Relaxed point defects in Ta3C (R-3m)

Each is one defect in a periodic cell, named by the atoms that it adds and removes. Nearby atoms may have rearranged, and its site needn't be the most stable one. Unless it was free, the lattice is the bulk crystal's, which may come from another functional.

Ge in place of one C atom (C15GeTa48), relaxed in r2SCAN:
64
Lattice="6.1413 -3.5457 -7.376 0 7.0913 -7.376 6.1413 3.5457 7.376" pbc="T T T"
Ta 6.141 1.766 -12.366
Ta 4.6 4.435 -12.366
Ta 7.682 4.435 -12.366
Ta 6.141 3.546 -9.842
Ta 4.588 -0.856 -7.376
Ta 3.071 1.773 -7.376
Ta 6.141 1.776 -7.428
Ta 1.553 4.402 -7.376
Ta 4.609 4.431 -7.428
Ta 7.674 4.431 -7.428
Ta 4.481 2.587 -5.111
Ta 7.802 2.587 -5.111
Ta 6.141 5.463 -5.111
Ta 6.141 0.008 -4.96
Ta 3.078 5.314 -4.96
Ta 9.205 5.314 -4.96
Ta 3.046 -0.012 -4.942
Ta 9.237 -0.012 -4.942
Ta 1.512 2.644 -4.942
Ta 10.77 2.644 -4.942
Ta 4.608 8.005 -4.942
Ta 7.675 8.005 -4.942
C 3.071 -1.773 -3.688
C 6.141 -1.775 -3.72
C 1.533 0.885 -3.656
C 4.6 0.877 -3.688
C 7.682 0.877 -3.688
C 10.749 0.885 -3.656
C 0 3.546 -3.688
C 3.059 3.546 -3.688
Ge 6.141 3.546 -3.688
C 9.223 3.546 -3.688
C 1.533 6.206 -3.72
C 4.6 6.215 -3.688
C 7.682 6.215 -3.688
C 10.749 6.206 -3.72
C 6.141 8.867 -3.656
Ta 4.608 -0.914 -2.434
Ta 7.675 -0.914 -2.434
Ta 3.078 1.777 -2.416
Ta 9.205 1.777 -2.416
Ta 1.512 4.447 -2.434
Ta 10.77 4.447 -2.434
Ta 3.046 7.104 -2.434
Ta 6.141 7.083 -2.416
Ta 9.237 7.104 -2.434
Ta 6.141 1.629 -2.265
Ta 4.481 4.504 -2.265
Ta 7.802 4.504 -2.265
Ta 0 0 0
Ta 3.106 0 0
Ta 6.141 0 0
Ta 9.177 0 0
Ta 1.553 2.69 0
Ta 3.071 5.319 0
Ta 4.588 7.947 0
Ta 4.609 2.661 0.052
Ta 7.674 2.661 0.052
Ta 6.141 5.315 0.052
Ta 6.141 3.546 2.466
C 3.071 1.773 3.688
Ta 4.6 2.656 4.99
Ta 7.682 2.656 4.99
Ta 6.141 5.325 4.99
